Relaxed structures: amorphous Si65Ba23Na12 oxide

A learned potential made each cell by melting and quenching, and DFT then relaxed it at 0 K.

A cell of the glass, with its volume free (Ba9Na4O61Si25), relaxed in r2SCAN+rVV10:
99
Lattice="11.8075 0 0 0 11.8075 0 0 0 11.8075" pbc="T T T"
O 4.593 9.534 0.122
O 5.676 6.148 0.151
Na 9.627 6.895 0.38
Si 6.137 9.197 0.489
Si 3.153 8.946 0.555
O 7.034 10.476 0.707
O 11.786 3.177 0.792
Ba 4.995 3.371 1.146
Si 1.309 3.988 1.176
O 0.556 7.212 1.187
Ba 1.527 0.687 1.422
O 2.555 3.02 1.394
Si 6.351 6.568 1.616
O 7.896 6.316 1.658
O 6.046 8.176 1.766
O 6.717 1.715 2.075
O 2.999 8.821 2.15
Ba 8.909 3.611 2.371
O 10.495 5.827 2.365
O 1.218 4.996 2.48
Si 0.203 6.254 2.495
O 5.475 5.633 2.656
O 3.293 11.309 3.133
Ba 6.318 11.454 3.349
O 0.032 0.697 3.48
Si 3.153 9.772 3.475
O 0.469 7.18 3.812
Ba 9.078 7.189 4.012
O 7.605 5.233 4.197
Si 6.052 5.48 4.202
O 4.45 9.192 4.317
O 1.826 9.418 4.41
O 7.968 9.504 4.516
Si 10.841 0.683 4.69
O 9.641 1.883 4.681
O 5.605 6.861 4.912
Si 1.487 7.873 4.851
O 9.869 11.216 4.88
O 5.384 4.18 4.965
O 2.934 7.127 4.976
Na 2.032 0.266 5.123
Si 4.396 7.86 5.295
Si 9.085 9.967 5.54
O 10.298 8.911 5.848
O 7.791 3.3 5.913
O 11.691 0.827 6.109
Si 8.866 2.13 6.109
O 4.081 0.276 6.229
Si 6.242 3.658 6.247
O 0.789 7.816 6.318
O 10.249 6.39 6.363
O 8.041 0.874 6.72
Si 10.976 7.725 6.757
O 4.441 8.232 6.833
O 5.543 2.4 6.932
O 8.416 10.205 7.028
O 10.041 2.539 7.147
Si 4.174 1.531 7.18
O 2.954 2.621 7.188
O 6.39 4.893 7.323
Na 9.065 4.875 7.335
Si 11.118 1.315 7.586
Si 8.548 11.596 7.872
Ba 5.26 10.303 7.956
O 10.108 0.135 8.162
Ba 2.617 7.139 8.306
O 11.049 8.07 8.339
Si 2.677 3.656 8.433
O 1.501 4.698 8.363
O 4.044 4.631 8.5
O 0.357 1.793 8.626
O 4.309 0.971 8.745
Si 5.585 4.963 8.732
O 7.627 11.457 9.163
O 5.625 6.508 9.318
O 3.129 9.632 9.289
O 9.033 3.957 9.368
O 0.52 9.878 9.728
O 2.741 2.779 9.827
O 6.33 4.02 9.825
Si 11.424 8.508 9.864
Ba 11.513 3.74 9.99
Si 3.413 1.307 10.099
Si 2.016 10.378 10.144
O 2.197 0.2 10.225
O 0.663 7.251 10.342
Si 7.907 4.306 10.408
O 7.906 5.99 10.542
Na 8.499 9.849 10.58
Si 6.491 6.761 10.679
O 10.208 8.587 10.846
O 6.714 8.352 10.96
Ba 6.953 1.044 11.37
O 4.362 1.297 11.373
O 1.568 5.128 11.713
Si 1.411 6.744 11.706
O 2.878 7.471 11.704
O 7.927 3.534 11.802
O 2.065 10 11.782

A cell of the glass, with its volume free (Ba9Na6O62Si25), relaxed in r2SCAN+rVV10:
102
Lattice="11.5176 0 0 0 11.5176 0 0 0 11.5176" pbc="T T T"
O 3.37 1.774 0.004
O 2.89 6.214 0.235
Si 8.309 5.849 0.297
O 5.631 8.825 0.263
O 8.414 4.232 0.385
Na 10.645 4.136 0.558
O 6.642 11.309 0.589
Si 1.991 4.889 0.68
Na 3.347 9.297 0.713
O 11.306 8.43 0.776
O 3.184 4.012 1.347
Si 3.619 2.474 1.454
O 1.79 10.768 1.501
Ba 8.188 9.288 1.605
O 7.926 6.612 1.704
O 1.05 5.481 1.883
O 5.17 2.447 1.972
Ba 5.339 6.52 1.965
O 8.459 0.99 2.394
Na 8.581 3.213 2.414
O 2.68 1.64 2.474
Si 2.602 0.029 2.618
Na 6.251 0.325 2.676
O 10.107 4.762 2.715
O 10.285 10.564 2.721
O 4.104 10.914 2.746
O 3.559 8.32 2.905
O 10.938 1.669 3.042
Ba 0.694 8.856 3.137
Si 9.741 0.476 3.176
Si 0.018 5.268 3.154
O 6.137 9.366 3.292
Si 5.458 3.134 3.523
O 6.84 3.92 3.484
Si 4.553 9.463 3.481
O 4.2 3.992 3.917
O 0.715 3.958 3.954
O 0.14 6.54 4.109
O 1.865 11.278 4.058
Si 11.368 2.648 4.271
O 5.577 1.708 4.416
Ba 8.297 5.712 4.415
O 5.547 6.736 4.63
Ba 2.848 5.797 4.71
O 9.431 0.429 4.857
O 9.922 3.022 5.031
O 4.115 9.722 5.08
O 0.708 1.788 5.348
Si 1.363 0.33 5.465
Si 9.201 1.754 5.786
Si 6.122 1.342 5.886
O 0.273 10.714 5.929
O 7.631 1.917 6.006
O 6.14 11.207 6.068
Si 5.799 6.935 6.185
Si 5.084 9.96 6.335
Na 8.196 10.029 6.318
O 2.493 0.402 6.614
O 5.916 8.593 6.636
O 7.107 6.283 6.793
O 5.259 2.021 7.05
O 2.319 4.747 7.046
O 4.431 6.4 7.033
O 9.943 1.703 7.223
O 10.696 8.807 7.244
Si 0.136 10.091 7.422
O 4.235 10.299 7.69
Si 3.578 5.242 7.873
Si 2.797 11.001 7.923
O 1.638 9.847 7.993
O 9.906 6.389 8.162
Si 5.584 2.818 8.447
O 4.602 4.125 8.444
Si 9.875 7.942 8.418
O 8.47 11.426 8.419
O 8.431 8.794 8.504
O 11.047 11.186 8.46
Si 9.856 0.81 8.577
Na 7.924 5.243 8.622
Ba 0.279 4.538 8.693
O 7.081 3.156 8.784
O 2.732 0.476 9.216
O 3.014 6.011 9.191
Ba 5.583 7.637 9.413
Si 8.163 10.147 9.444
O 5.084 1.736 9.609
O 6.548 10.142 9.693
O 10.595 8.421 9.8
O 10.07 1.629 9.909
O 3.013 8.418 10.249
Si 3.899 0.883 10.295
O 0.797 6.733 10.369
Si 2.421 6.981 10.365
O 7.291 6.321 10.648
O 8.968 10.327 10.787
O 4.364 10.964 10.85
Ba 7.655 1.952 11.064
O 1.149 4.115 11.097
Si 11.005 7.464 11.07
Si 5.821 10.312 11.211
Ba 11.442 10.941 11.301
O 9.902 6.307 11.355

A cell of the glass, with its volume free (Ba9Na4O61Si25), relaxed in r2SCAN+rVV10:
99
Lattice="11.6117 0 0 0 11.6117 0 0 0 11.6117" pbc="T T T"
O 2.254 4.977 0.012
O 9.294 3.4 0.332
Si 11.405 11.02 0.315
O 5.341 5.42 0.431
Na 6.692 10.709 0.524
O 10.524 9.704 0.607
O 8.152 1.048 0.727
O 6.686 3.126 0.667
Si 5.247 3.815 0.668
O 1.33 10.802 0.791
Si 6.393 6.58 0.942
O 5.412 7.898 1.097
Si 11.155 8.259 1.09
O 10.721 0.608 1.175
O 2.337 2.591 1.275
O 10.075 7.328 1.737
O 3.302 9.273 1.741
Si 9.222 0.568 1.872
Si 1.829 9.85 2.028
O 4.59 3.599 2.134
O 0.783 8.612 2.118
Ba 9.392 4.991 2.349
O 7.069 6.198 2.326
Si 4.81 8.846 2.357
O 5.754 10.123 2.478
Si 3.353 2.554 2.587
O 8.691 10.87 2.554
O 3.94 1.175 3.074
O 9.288 1.749 3.051
Ba 7.988 8.545 3.395
O 1.73 10.696 3.419
Na 5.119 5.705 3.509
Ba 6.45 0.911 3.664
O 4.689 7.983 3.692
O 2.692 3.388 3.86
O 0.103 1.264 3.97
Si 10.243 1.856 4.374
Si 0.904 11.56 4.503
O 10.201 3.407 4.763
O 9.353 5.876 4.808
O 5.022 3.932 5.031
O 7.614 3.909 5.087
O 6.719 10.556 5.249
O 11.391 10.584 5.187
Si 3.433 3.631 5.278
Ba 4.138 10.216 5.381
Si 9.115 4.462 5.533
O 1.949 0.348 5.64
O 9.724 0.957 5.66
O 2.794 4.972 5.948
Si 6.324 3.429 6.027
O 7.406 8.14 6.005
O 6.343 1.841 6.149
Si 10.262 11.123 6.223
O 9.117 10.007 6.298
O 3.259 2.478 6.372
Si 7.463 9.705 6.357
O 1.143 6.757 6.891
Ba 9.831 7.261 6.927
Si 2.59 1.103 6.957
O 3.306 8.521 6.994
O 9.346 4.442 7.098
Si 1.976 5.365 7.284
Ba 5.609 6.692 7.266
O 6.144 4.199 7.415
O 3.722 0.186 7.536
O 10.89 11.313 7.706
Si 2.259 7.671 7.768
O 1.396 1.57 7.94
O 6.965 10.036 7.867
Na 9.162 2.096 8.034
O 1.28 4.157 8.019
O 2.982 6.219 8.309
O 7.902 7.006 8.748
Ba 5.415 1.842 8.765
Si 0.881 2.803 8.868
O 11.042 6.552 9.15
O 1.517 8.295 9.081
O 10.964 2.774 9.238
O 10.682 9.14 9.237
Si 10.445 10.743 9.17
O 8.89 11.135 9.296
Si 7.359 10.493 9.388
Ba 9.185 4.849 9.619
O 5.481 7.481 9.725
Si 0.027 7.882 9.714
O 7.795 2.485 9.941
Si 7.062 7.621 9.967
O 6.337 11.486 10.041
O 1.772 2.71 10.27
O 7.517 9.164 10.333
O 11.334 11.434 10.356
Ba 3.279 7.155 11.061
O 4.23 3.203 11.152
O 0.327 7.803 11.317
O 7.48 6.791 11.365
Na 11.26 2.419 11.45
Si 8.026 2.499 11.513
Si 2.59 3.45 11.479

A cell of the glass, with its volume free (Ba9Na4O61Si25), relaxed in r2SCAN+rVV10:
99
Lattice="11.5721 0 0 0 11.5721 0 0 0 11.5721" pbc="T T T"
Si 10.562 3.098 0.055
O 2.884 3.923 0.186
Si 0.171 9.888 0.325
Na 3.044 11.273 0.269
Si 1.45 4.763 0.587
O 6.23 0.371 0.774
Si 3.464 2.614 0.91
O 11.512 5.71 0.876
O 9.103 6.673 0.867
O 10.079 2.679 1.506
O 6.954 9.559 1.572
O 2.591 1.584 1.751
O 4.326 10.299 1.773
Si 5.864 10.706 1.819
O 4.71 3.087 1.888
O 11.411 9.998 1.863
O 6.582 5.058 1.958
O 1.604 4.468 2.245
Ba 9.063 8.763 2.417
Ba 0.212 1.103 2.553
Si 5.298 4.437 2.611
O 4.02 5.412 2.94
Na 11.356 6.026 3.127
O 6.151 11.461 3.262
Ba 3.208 8.548 3.42
Ba 8.677 3.779 3.468
Si 2.471 5.143 3.453
O 1.771 6.493 3.854
O 5.772 3.751 4.04
O 8.722 11.065 4.124
Ba 4.099 1.515 4.179
Si 7.101 11.076 4.518
O 1.647 1.086 4.636
O 9.888 1.816 4.619
O 2.565 4.008 4.69
O 10.11 5.603 4.937
O 1.954 10.027 5.085
Si 9.708 0.351 5.188
O 6.727 9.73 5.237
O 11.117 11.109 5.289
O 6.846 0.947 5.357
Si 1.171 11.37 5.43
Si 5.849 4.121 5.632
O 3.571 7.597 5.729
O 7.471 4.194 5.871
O 5.336 5.648 5.857
Si 2.046 4.091 6.251
O 0.493 4.427 6.315
O 5.073 3.018 6.446
Si 10.666 5.263 6.39
O 8.894 0.172 6.638
Si 4.082 6.376 6.575
Si 7.496 1.018 6.852
O 2.961 5.227 6.995
O 1.492 0.087 7.056
O 2.259 2.717 7.127
O 9.636 4.384 7.307
Si 8.067 4.005 7.406
O 11.024 6.547 7.385
Ba 2.381 9.005 7.413
Ba 6.958 8.695 7.529
O 7.974 2.364 7.593
O 6.414 0.348 7.843
Si 2.179 1.289 7.88
O 4.65 9.982 7.878
O 4.569 7.004 7.997
O 3.735 0.909 8.224
Si 4.983 11.405 8.45
O 7.176 4.752 8.473
O 10.322 8.707 8.53
Si 11.024 7.261 8.822
Ba 4.67 3.579 8.969
O 10.845 11.24 9.12
O 1.327 1.394 9.273
O 1.003 7.512 9.307
O 8.355 10.284 9.437
Si 9.889 9.948 9.514
Na 8.428 1.18 9.631
Si 4.728 7.125 9.649
O 6.121 7.862 9.9
Si 0.079 0.716 10.057
O 10.304 6.541 10.059
O 3.393 8.034 10.099
O 5.264 11.398 10.062
O 4.67 5.679 10.288
O 6.582 2.219 10.394
O 10.527 1.786 10.578
Si 1.946 7.568 10.67
Na 6.768 9.672 10.897
Si 5.658 1.12 11.043
Ba 7.094 5.448 11.048
O 10.408 9.514 11.03
O 9.647 4.361 11.115
O 4.153 1.744 11.259
O 0.693 11.385 11.307
O 2.033 6.181 11.438
O 0.545 3.529 11.48
Si 10.178 5.891 11.566
O 1.389 8.834 11.563

A cell of the glass, with its volume free (Ba9Na4O61Si25), relaxed in r2SCAN+rVV10:
99
Lattice="11.4061 0 0 0 11.4061 0 0 0 11.4061" pbc="T T T"
Si 2.684 8.883 0.018
O 2.967 7.294 0.225
Si 8.205 4.002 0.305
Na 0.899 5.229 0.42
O 11.025 7.02 0.412
O 1.151 9.265 0.392
O 9.385 2.989 0.778
O 10.023 9.556 0.753
Si 11.233 8.471 0.978
O 3.608 9.757 1.015
O 6.157 1.019 1.245
O 3.146 4.961 1.302
O 0.219 1.686 1.546
O 7.94 5.005 1.587
Si 3.281 6.496 1.652
Si 10.619 2.886 1.888
Ba 7.257 9.305 2.024
O 11.354 4.279 2.127
O 4.783 6.957 2.072
O 2.756 0.499 2.289
Na 10.047 6.119 2.376
Si 3.25 10.42 2.493
O 11.38 8.383 2.634
Si 6.913 1.246 2.672
O 2.186 6.936 2.75
O 8.082 0.208 2.828
Ba 2.389 3.022 2.793
O 7.252 2.814 2.862
Si 7.356 4.413 2.974
O 7.144 7.059 3.269
O 2.185 9.497 3.297
O 4.685 10.233 3.27
Ba 10.597 11.112 3.338
O 9.974 2.485 3.42
O 5.862 4.867 3.403
Si 5.629 6.552 3.426
Si 1.353 8.114 3.541
O 5.8 1.084 3.914
O 8.539 4.62 4.128
O 8.975 9.186 4.512
Si 5.305 11.053 4.519
Si 9.471 3.361 4.689
O 4.914 6.942 4.777
O 1.063 7.626 5.008
O 6.53 10.167 5.011
O 1.921 3.787 5.15
Na 5.938 2.916 5.268
O 0.507 10.57 5.502
O 10.665 4.033 5.556
Si 8.036 9.883 5.6
O 8.485 2.487 5.651
O 4.235 11.401 5.662
Ba 7.593 6.621 5.828
O 0.242 1.739 5.974
Si 0.688 3.323 6.031
O 8.724 11.344 5.98
Ba 2.986 6.195 6.17
O 6.049 4.688 6.522
Si 0.706 0.287 6.576
Si 8.333 1.294 6.753
Ba 10.799 8.632 6.894
O 7.874 8.984 6.92
Si 3.59 11.151 7.13
O 2.193 0.545 7.194
O 6.772 1.239 7.213
O 3.404 9.585 7.402
O 1.056 3.676 7.58
O 11.225 11.242 7.911
Si 6.396 4.351 8.039
O 9.218 1.473 8.079
O 4.513 0.483 8.246
O 7.989 3.88 8.2
O 9.013 6.357 8.196
O 1.494 7.828 8.221
Si 5.778 1.458 8.502
O 5.408 3.045 8.458
O 4.073 7.29 8.534
Si 2.953 8.428 8.519
Si 10.377 0.765 8.946
Si 8.995 4.945 8.936
Si 0.448 3.493 9.087
O 10.537 4.421 9.072
O 6.166 5.512 9.098
Ba 6.965 8.018 9.127
O 0.017 1.93 9.399
O 9.864 8.875 9.492
Na 11.039 7.002 9.57
O 2.976 9.351 9.921
O 6.356 1.105 9.968
O 1.538 3.851 10.179
Ba 3.977 4.843 10.199
O 9.852 11.395 10.245
O 8.601 5.015 10.533
Si 9.327 9.848 10.622
O 7.759 9.689 10.93
Ba 2.037 1 11.136
O 4.299 2.302 11.217
Si 5.843 1.913 11.32
O 6.811 3.247 11.388

A cell of the glass, with its volume free (Ba8Na6O61Si25), relaxed in r2SCAN+rVV10:
100
Lattice="11.5913 0 0 0 11.5913 0 0 0 11.5913" pbc="T T T"
Si 0.228 2.898 0.043
O 4.896 10.954 0.03
O 3.769 1.754 0.096
Si 3.351 3.315 0.209
O 7.252 9.791 0.194
O 0.182 8.341 0.294
Si 6.443 11.252 0.402
O 1.768 3.443 0.461
O 2.382 6.471 1.005
Ba 8.64 4.922 1.112
O 10.909 3.572 1.173
O 7.819 2.56 1.442
O 4.146 4.012 1.435
O 10.881 6.223 1.595
O 3.105 9.002 1.565
Na 1.576 10.717 1.564
Si 11.331 7.72 1.786
O 6.557 0.268 1.893
Si 2.59 7.611 2.113
O 10.147 8.674 2.291
Na 7.731 8.997 2.338
Ba 10.233 1.381 2.392
Si 6.945 1.777 2.483
O 7.988 6.845 2.719
O 1.045 7.824 2.809
Si 4.347 3.453 2.927
O 8.921 10.866 2.868
O 5.499 2.371 2.977
Ba 0.899 4.753 2.988
Si 10.159 9.978 3.286
O 0.009 10.693 3.284
O 2.972 2.73 3.371
O 3.478 7.076 3.441
O 7.74 1.856 3.937
O 7.586 4.602 4.023
O 4.543 4.691 3.962
O 0.576 2.085 4.058
Si 7.564 6.242 4.098
Si 2.081 1.888 4.44
Si 4.508 6.279 4.363
O 6.034 6.819 4.424
O 2.683 0.321 4.69
O 9.907 9.301 4.783
Si 7.864 3.231 4.944
O 1.281 5.01 5.45
O 9.337 3.239 5.538
O 8.375 6.748 5.457
Ba 0.951 9.603 5.535
Na 6.715 0.718 5.704
Na 10.883 1.672 5.923
O 4.12 6.364 5.93
O 2.567 2.282 6.005
O 6.734 3.072 6.076
Na 4.595 3.758 6.128
O 7.758 10.425 6.093
Si 9.31 10.039 6.155
Si 2.919 0.677 6.325
O 10.986 6.75 6.254
Si 0.735 5.858 6.642
Si 9.462 7.097 6.612
O 10.47 11.028 6.629
O 4.513 0.687 6.794
O 1.841 7.031 7.093
O 9.291 8.634 7.113
Ba 6.493 8.528 7.182
O 1.994 11.367 7.211
Si 3.416 6.688 7.368
O 11.234 2.486 7.935
O 8.894 6.295 7.928
O 0.392 5.075 8.043
Ba 8.676 3.328 8.101
O 3.551 5.222 8.102
Si 4.987 1.284 8.249
O 4.162 7.84 8.16
O 6.58 1.024 8.308
O 4.656 2.88 8.298
Si 0.499 3.572 8.671
O 2.079 3.119 8.803
Si 3.502 3.854 8.931
O 9.069 0.962 9.129
Ba 0.036 0.087 9.154
O 7.529 10.296 9.235
Si 7.654 0.366 9.381
O 4.21 0.526 9.408
O 0.449 9.018 9.41
Si 8.844 6.525 9.564
O 7.811 7.815 9.897
O 10.304 7.035 10.119
O 11.58 3.763 10.227
O 8.347 5.163 10.155
Si 8.089 9.334 10.437
O 3.826 4.135 10.482
Si 10.982 8.508 10.451
Ba 2.865 8.582 10.596
O 9.681 9.52 10.667
O 7.058 0.656 10.875
Si 3.711 0.294 10.955
O 2.355 11.094 10.972
Na 0.549 5.741 11.334
O 0.09 1.327 11.552
